Relaxed structures from a DFT study of the step Hf-O-H* + SiCl4 → Hf-O-SiCl3* + HCl (earlier: HfCl4 binds at O-H and loses Cl as HCl, then H2O replaces the grafted group's Cl with OH, releasing HCl (three times)) on α-cristobalite SiO2(101) with 4.9 single silanols per nm²

They can include metastable forms, forms that only their symmetry keeps from distorting, and reference structures, such as a clean host or a free molecule. Many lattices were held, and may come from another functional. Learned potentials proposed many of the starting structures, and made any amorphous part.

A slab (3 Cl, 17 H, 1 Hf, 67 O and 33 Si atoms), relaxed in r2SCAN+rVV10 with the first 40 atoms held:
121
Lattice="12.8567 0 0 -2.0524 12.6918 0 0 0 23" pbc="T T F"
H 7.08 2.814 4.75
H 3.353 5.987 4.75
H -0.375 9.16 4.75
H 8.755 12.333 4.75
H 1.73 0.184 5.224
H 10.859 3.357 5.224
H 7.132 6.53 5.224
H 3.405 9.703 5.224
O 5.86 1.102 6.082
Si 6.589 2.542 6.105
O 2.133 4.275 6.082
Si 2.862 5.715 6.105
O 11.262 7.448 6.082
Si -0.866 8.888 6.105
O 7.535 10.621 6.082
Si 8.264 12.061 6.105
O 9.266 0.518 6.524
O 5.539 3.691 6.524
O 1.812 6.864 6.524
O 10.942 10.037 6.524
Si 2.254 0.294 6.593
O 0 2.816 6.648
Si 11.383 3.467 6.593
O 9.129 5.989 6.648
Si 7.656 6.64 6.593
O 5.402 9.162 6.648
Si 3.929 9.813 6.593
O 1.675 12.335 6.648
O 2.383 1.84 7.04
O 11.512 5.013 7.04
O 7.785 8.186 7.04
O 4.058 11.358 7.04
Si 5.232 0.017 7.095
Si 1.505 3.19 7.095
Si 10.634 6.363 7.095
Si 6.907 9.536 7.095
O 7.806 2.577 7.164
O 4.078 5.75 7.164
O 0.351 8.923 7.164
O 9.48 12.096 7.164
Si 9.108 1.72 7.6
O 10.409 2.676 7.617
Si 5.377 4.893 7.604
O 6.681 5.848 7.616
Si 1.648 8.062 7.598
O 2.952 9.02 7.618
Si 10.78 11.238 7.6
O -0.773 12.193 7.616
O 5.256 0.678 8.571
O 1.542 3.832 8.573
O 10.64 7.009 8.575
O 6.928 10.152 8.589
O 8.934 1.133 9.1
O 5.183 4.32 9.102
O 1.436 7.453 9.077
O 10.58 10.659 9.093
O 1.784 11.668 9.936
Si 4.585 0.411 10.01
O 0.101 2.16 9.982
Si 0.886 3.577 10.021
O 9.224 5.355 10.03
Si 10.004 6.775 10.039
O 5.495 8.497 10.059
Si 6.306 9.893 10.051
O 3.573 1.596 10.408
O -0.137 4.777 10.362
O 8.993 7.98 10.404
O 5.287 11.112 10.397
Si 9.454 1.364 10.618
Si 5.691 4.512 10.63
Si 1.954 7.646 10.597
Si -1.746 10.864 10.61
O 7.161 3.874 10.826
O 3.421 7.01 10.798
O -0.278 10.215 10.785
O 10.912 0.729 10.869
O 2.107 9.219 10.943
O 9.56 2.926 10.987
O 5.817 6.071 11.033
Si 1.265 10.594 11.041
O -1.597 12.431 10.974
O 5.77 0.416 11.127
Si 12.465 1.105 11.115
O 2.043 3.587 11.149
Si 8.691 4.285 11.13
O 11.193 6.787 11.135
Si 4.943 7.424 11.154
O 7.464 9.94 11.175
Si 5.069 12.306 11.447
Si 3.367 2.744 11.548
Si -0.362 5.906 11.505
O 8.391 0.587 11.58
O 4.658 3.72 11.59
O 0.922 6.891 11.585
Si 8.814 9.112 11.56
O 10.074 10.119 11.592
O 1.566 11.25 12.482
O -0.176 1.771 12.586
O 8.811 4.898 12.625
O 5.169 8.01 12.643
O -0.705 5.207 12.932
O 4.73 11.631 12.939
H 0.71 1.681 12.966
O 3.034 2.105 12.994
H 9.695 5.096 12.957
O 8.688 8.484 13.042
H -0.346 4.328 13.097
H 4.548 8.575 13.141
H 7.944 7.897 13.211
H 5.291 10.895 13.226
H 3.719 1.629 13.505
Hf 2.684 11.386 14.047
Cl -0.34 8.695 14.265
O 4.953 0.618 14.411
O 3.793 9.741 14.377
Cl -1.457 11.781 14.589
H 5.663 1.21 14.664
H 3.523 9.109 15.05
Si -0.203 10.39 15.383
O 1.304 10.928 15.375
Cl -0.793 9.98 17.277

A slab (3 Cl, 17 H, 1 Hf, 67 O and 33 Si atoms), relaxed in rev-vdW-DF2 with the first 40 atoms held:
121
Lattice="12.8567 0 0 -2.0524 12.6918 0 0 0 23" pbc="T T F"
H 7.08 2.814 4.75
H 3.353 5.987 4.75
H -0.375 9.16 4.75
H 8.755 12.333 4.75
H 1.73 0.184 5.224
H 10.859 3.357 5.224
H 7.132 6.53 5.224
H 3.405 9.703 5.224
O 5.86 1.102 6.082
Si 6.589 2.542 6.105
O 2.133 4.275 6.082
Si 2.862 5.715 6.105
O 11.262 7.448 6.082
Si -0.866 8.888 6.105
O 7.535 10.621 6.082
Si 8.264 12.061 6.105
O 9.266 0.518 6.524
O 5.539 3.691 6.524
O 1.812 6.864 6.524
O 10.942 10.037 6.524
Si 2.254 0.294 6.593
O 0 2.816 6.648
Si 11.383 3.467 6.593
O 9.129 5.989 6.648
Si 7.656 6.64 6.593
O 5.402 9.162 6.648
Si 3.929 9.813 6.593
O 1.675 12.335 6.648
O 2.383 1.84 7.04
O 11.512 5.013 7.04
O 7.785 8.186 7.04
O 4.058 11.358 7.04
Si 5.232 0.017 7.095
Si 1.505 3.19 7.095
Si 10.634 6.363 7.095
Si 6.907 9.536 7.095
O 7.806 2.577 7.164
O 4.078 5.75 7.164
O 0.351 8.923 7.164
O 9.48 12.096 7.164
Si 9.109 1.716 7.621
O 10.418 2.677 7.648
Si 5.378 4.887 7.626
O 6.69 5.849 7.648
Si 1.65 8.057 7.62
O 2.961 9.021 7.65
Si 10.781 11.233 7.622
O -0.763 12.193 7.647
O 5.256 0.687 8.583
O 1.547 3.845 8.583
O 10.637 7.021 8.586
O 6.928 10.163 8.601
O 8.927 1.112 9.126
O 5.171 4.298 9.129
O 1.426 7.435 9.107
O 10.562 10.645 9.122
Si 4.574 0.417 10.031
O 0.107 2.144 9.997
Si 0.877 3.583 10.036
O 1.786 11.653 9.96
O 9.218 5.35 10.055
Si 9.991 6.787 10.06
O 5.487 8.49 10.083
Si 6.291 9.905 10.07
O 3.536 1.6 10.423
O -0.174 4.78 10.369
O 8.959 7.993 10.421
O 5.248 11.124 10.406
Si 1.964 7.619 10.636
Si -1.738 10.842 10.645
Si 9.471 1.344 10.651
Si 5.704 4.486 10.664
O 3.434 6.954 10.833
O -0.271 10.153 10.801
O 10.929 0.676 10.899
O 7.175 3.816 10.85
O 9.614 2.916 11.017
O 2.15 9.2 10.991
O -1.546 12.414 11.02
O 5.865 6.055 11.065
Si 1.273 10.57 11.075
O 5.755 0.451 11.171
Si 12.486 1.087 11.153
O 2.032 3.622 11.186
Si 8.707 4.266 11.169
O 11.182 6.821 11.172
Si 4.959 7.402 11.194
O 7.445 9.978 11.216
Si -0.384 5.901 11.541
Si 5.054 12.315 11.486
O 8.398 0.584 11.635
Si 3.348 2.746 11.588
O 4.664 3.708 11.649
O 0.925 6.873 11.644
Si 8.79 9.118 11.604
O 10.076 10.113 11.653
O 1.546 11.236 12.532
O -0.164 1.772 12.632
O 8.81 4.872 12.681
O 5.192 7.982 12.699
H 0.737 1.694 13.01
O 2.989 2.096 13.038
H 9.706 5.069 13.02
O -0.755 5.181 12.967
O 4.709 11.63 12.987
H -0.409 4.281 13.115
O 8.641 8.477 13.093
H 4.564 8.559 13.199
H 7.845 7.941 13.261
H 5.296 10.906 13.287
H 3.68 1.617 13.563
Hf 2.654 11.359 14.115
Cl -0.435 8.636 14.397
O 3.792 9.717 14.434
O 4.9 0.605 14.485
Cl -1.533 11.752 14.748
H 5.612 1.198 14.768
H 3.544 9.084 15.129
O 1.272 10.883 15.443
Si -0.249 10.347 15.506
Cl -0.77 9.948 17.44

A slab (3 Cl, 17 H, 1 Hf, 67 O and 33 Si atoms), relaxed in PBEsol with the first 40 atoms held:
121
Lattice="12.8567 0 0 -2.0524 12.6918 0 0 0 23" pbc="T T F"
H 7.08 2.814 4.75
H 3.353 5.987 4.75
H -0.375 9.16 4.75
H 8.755 12.333 4.75
H 1.73 0.184 5.224
H 10.859 3.357 5.224
H 7.132 6.53 5.224
H 3.405 9.703 5.224
O 5.86 1.102 6.082
Si 6.589 2.542 6.105
O 2.133 4.275 6.082
Si 2.862 5.715 6.105
O 11.262 7.448 6.082
Si -0.866 8.888 6.105
O 7.535 10.621 6.082
Si 8.264 12.061 6.105
O 9.266 0.518 6.524
O 5.539 3.691 6.524
O 1.812 6.864 6.524
O 10.942 10.037 6.524
Si 2.254 0.294 6.593
O 0 2.816 6.648
Si 11.383 3.467 6.593
O 9.129 5.989 6.648
Si 7.656 6.64 6.593
O 5.402 9.162 6.648
Si 3.929 9.813 6.593
O 1.675 12.335 6.648
O 2.383 1.84 7.04
O 11.512 5.013 7.04
O 7.785 8.186 7.04
O 4.058 11.358 7.04
Si 5.232 0.017 7.095
Si 1.505 3.19 7.095
Si 10.634 6.363 7.095
Si 6.907 9.536 7.095
O 7.806 2.577 7.164
O 4.078 5.75 7.164
O 0.351 8.923 7.164
O 9.48 12.096 7.164
Si 9.113 1.719 7.614
O 10.415 2.68 7.636
Si 5.38 4.891 7.621
O 6.687 5.851 7.634
Si 1.651 8.06 7.616
O 2.958 9.023 7.637
Si 10.783 11.237 7.616
O -0.764 12.193 7.636
O 5.242 0.656 8.591
O 1.552 3.843 8.578
O 10.634 7.01 8.586
O 6.91 10.155 8.6
O 8.956 1.127 9.124
O 5.196 4.321 9.132
O 1.442 7.454 9.108
O 10.578 10.675 9.126
O 0.104 2.166 9.994
Si 0.881 3.596 10.028
Si 4.576 0.437 10.05
O 9.168 5.398 10.065
Si 9.986 6.803 10.06
O 5.446 8.534 10.109
Si 6.282 9.922 10.074
O 1.763 11.693 10.061
O -0.161 4.799 10.343
O 3.566 1.646 10.412
O 8.992 8.037 10.408
O 5.271 11.162 10.42
Si 9.472 1.395 10.649
Si 1.944 7.645 10.646
Si 5.691 4.533 10.674
Si -1.758 10.885 10.656
O 7.154 3.875 10.915
O 3.412 7.002 10.878
O -0.299 10.203 10.857
O 10.927 0.755 10.956
O 9.587 2.968 10.986
O 2.102 9.222 11.004
O -1.578 12.452 11.037
O 5.833 6.1 11.062
Si 1.243 10.591 11.146
O 5.769 0.482 11.169
Si 12.489 1.141 11.174
O 2.028 3.638 11.176
Si 8.692 4.313 11.188
O 11.172 6.808 11.169
Si 4.938 7.445 11.224
O 7.441 9.987 11.205
Si -0.389 5.898 11.526
Si 5.071 12.358 11.483
O 8.4 0.638 11.628
Si 3.348 2.776 11.579
O 4.642 3.759 11.648
O 0.899 6.89 11.637
Si 8.788 9.143 11.594
O 10.052 10.159 11.656
O -0.105 1.841 12.633
O 1.516 11.179 12.635
O 8.864 4.891 12.698
O 5.201 8.001 12.724
H 0.826 1.806 12.948
O -0.752 5.148 12.934
O 2.984 2.114 13.017
H -0.432 4.23 13.033
H 9.78 5.079 12.988
O 4.734 11.702 12.995
O 8.628 8.498 13.074
H 7.803 8.006 13.237
H 4.621 8.643 13.223
H 5.261 10.925 13.286
H 3.68 1.6 13.521
Hf 2.742 11.407 14.104
O 4.887 0.679 14.329
O 3.927 9.769 14.329
H 5.582 1.307 14.578
H 3.743 9.179 15.079
O 1.682 10.961 15.683
Cl 0.079 8.573 16.497
Cl -1.107 11.665 16.535
Si 0.565 10.532 16.756
Cl 1.284 10.778 18.644
